Relaxed surfaces of AlRhF6 (R32)

Miller indices refer to the conventional cell with roughly a = 4.9 Å, c = 26.1 Å. A slab's termination, or an adsorbate's site, needn't be the most stable one. Unless it was free, the lattice is the bulk crystal's, which may come from another functional.

A (10-11) slab (8 Al, 48 F and 8 Rh atoms), relaxed in r2SCAN:
64
Lattice="4.8247 0 0 0 17.8449 0 0 0 22.5941" pbc="T T F"
F 3.068 0.253 6.686
F 0.664 9.09 6.738
F 1.783 13.024 7.108
F 0.91 1.885 7.477
F 3.334 10.758 7.523
Al 2.283 0.953 7.919
Al 4.731 9.868 7.943
F 3.283 6.545 8.209
F 0.677 15.653 8.227
F 1.666 4.462 8.504
F 4.071 13.347 8.48
Rh 2.47 12.234 8.646
F 3.222 2.171 8.684
Rh 0.066 3.338 8.675
F 0.856 11.041 8.749
F 1.862 0.004 9.273
F 4.317 8.896 9.295
Rh 2.532 5.739 9.741
F 0.967 6.963 9.7
Rh 0.054 14.669 9.695
F 3.274 15.862 9.739
F 1.67 13.564 9.824
F 4.111 4.601 9.936
F 0.7 2.236 10.275
F 3.185 11.205 10.304
F 3.887 0.27 10.827
Al 0.128 8.076 10.836
F 1.56 9.201 10.818
Al 2.442 17.001 10.822
F 3.48 7.038 10.889
F 0.976 15.979 10.888
F 1.703 4.831 11.33
F 4.115 13.666 11.264
F 3.388 2.518 11.706
F 1.068 11.459 11.705
F 1.474 0.382 11.767
Al 0.03 1.496 11.773
F 3.972 9.296 11.776
Al 2.54 10.421 11.758
F 0.773 7.292 12.29
F 3.113 16.261 12.319
F 1.699 13.896 12.658
F 4.082 4.933 12.77
F 0.862 2.635 12.855
Rh 2.466 3.828 12.899
F 3.38 11.534 12.894
Rh 0.12 12.758 12.853
F 4.275 0.648 13.321
F 1.904 9.601 13.3
F 3.269 7.456 13.845
Rh 0.058 6.263 13.948
Rh 2.478 15.159 13.919
F 0.809 16.326 13.91
F 1.659 5.15 14.114
F 4.078 14.035 14.09
F 3.089 2.844 14.367
F 0.87 11.952 14.385
Al 2.318 8.629 14.651
Al 4.696 17.544 14.675
F 0.921 7.739 15.071
F 3.322 16.612 15.117
F 4.196 5.473 15.486
F 0.655 0.399 15.908
F 3.076 9.407 15.856

A (10-11) slab with CO added as an adsorbate (16 Al, 1 C, 96 F, 1 O and 16 Rh atoms), relaxed in r2SCAN with the first 78 atoms held:
130
Lattice="9.6493 0 0 0 17.8449 0 0 0 22.5941" pbc="T T F"
F 3.068 0.253 5.436
F 7.892 0.253 5.436
F 0.664 9.09 5.488
F 5.488 9.09 5.488
F 1.783 13.024 5.858
F 6.608 13.024 5.858
F 0.91 1.885 6.227
F 5.735 1.885 6.227
F 3.334 10.758 6.273
F 8.158 10.758 6.273
Al 2.283 0.953 6.669
Al 7.108 0.953 6.669
Al 4.731 9.868 6.693
Al 9.555 9.868 6.693
F 3.283 6.545 6.959
F 8.107 6.545 6.959
F 0.677 15.653 6.977
F 5.502 15.653 6.977
F 4.071 13.347 7.23
F 8.896 13.347 7.23
F 1.666 4.462 7.254
F 6.49 4.462 7.254
F 3.222 2.171 7.434
F 8.046 2.171 7.434
Rh 0.066 3.338 7.425
Rh 4.89 3.338 7.425
Rh 2.47 12.234 7.396
Rh 7.295 12.234 7.396
F 0.856 11.041 7.499
F 5.681 11.041 7.499
F 1.862 0.004 8.023
F 6.687 0.004 8.023
F 4.317 8.896 8.045
F 9.141 8.896 8.045
Rh 0.054 14.669 8.445
Rh 4.878 14.669 8.445
Rh 2.532 5.739 8.491
Rh 7.357 5.739 8.491
F 0.967 6.963 8.45
F 5.792 6.963 8.45
F 3.274 15.862 8.489
F 8.099 15.862 8.489
F 1.67 13.564 8.574
F 6.495 13.564 8.574
F 4.111 4.601 8.686
F 8.936 4.601 8.686
F 0.7 2.236 9.025
F 5.525 2.236 9.025
F 3.185 11.205 9.054
F 8.01 11.205 9.054
F 3.887 0.27 9.577
F 8.711 0.27 9.577
F 3.48 7.038 9.639
F 8.305 7.038 9.639
Al 0.128 8.076 9.586
Al 4.952 8.076 9.586
F 1.56 9.201 9.568
F 6.385 9.201 9.568
F 0.976 15.979 9.638
F 5.801 15.979 9.638
Al 2.442 17.001 9.572
Al 7.267 17.001 9.572
F 4.115 13.666 10.014
F 8.94 13.666 10.014
F 1.703 4.831 10.08
F 6.527 4.831 10.08
F 1.474 0.382 10.517
F 6.299 0.382 10.517
Al 0.03 1.496 10.523
Al 4.854 1.496 10.523
F 3.388 2.518 10.456
F 8.213 2.518 10.456
F 3.972 9.296 10.526
F 8.797 9.296 10.526
Al 2.54 10.421 10.508
Al 7.365 10.421 10.508
F 1.068 11.459 10.455
F 5.892 11.459 10.455
F 0.774 7.295 11.039
F 5.599 7.296 11.039
F 3.068 16.23 11.102
F 7.944 16.273 11.07
F 1.687 13.926 11.412
F 6.528 13.909 11.395
F 4.079 4.935 11.518
F 8.903 4.931 11.515
F 0.86 2.626 11.611
F 5.684 2.624 11.613
F 3.381 11.547 11.639
F 8.218 11.543 11.638
Rh 0.123 12.768 11.592
Rh 4.954 12.768 11.589
Rh 2.465 3.825 11.652
Rh 7.288 3.824 11.652
F 4.26 0.65 12.064
F 9.096 0.647 12.076
F 1.901 9.614 12.055
F 6.734 9.613 12.055
F 3.271 7.464 12.596
F 8.09 7.454 12.589
F 0.801 16.322 12.64
Rh 0.056 6.258 12.696
Rh 4.882 6.261 12.699
Rh 2.45 15.149 12.721
Rh 7.294 15.163 12.674
F 5.645 16.365 12.686
F 8.901 14.038 12.835
F 4.137 14.132 12.788
F 1.656 5.145 12.869
F 6.479 5.143 12.871
F 3.084 2.832 13.122
F 7.906 2.827 13.12
F 5.7 11.993 13.149
F 0.924 12.041 13.154
Al 2.312 8.626 13.398
Al 7.144 8.624 13.397
Al 9.51 17.548 13.424
Al 4.698 17.583 13.429
F 0.917 7.739 13.823
F 5.745 7.744 13.825
F 3.311 16.643 13.854
F 8.152 16.609 13.885
F 4.19 5.475 14.241
F 9.013 5.468 14.236
C 1.906 14.23 14.249
F 3.046 9.429 14.604
F 7.906 9.41 14.596
F 0.692 0.335 14.664
F 5.437 0.416 14.701
O 1.635 13.808 15.257
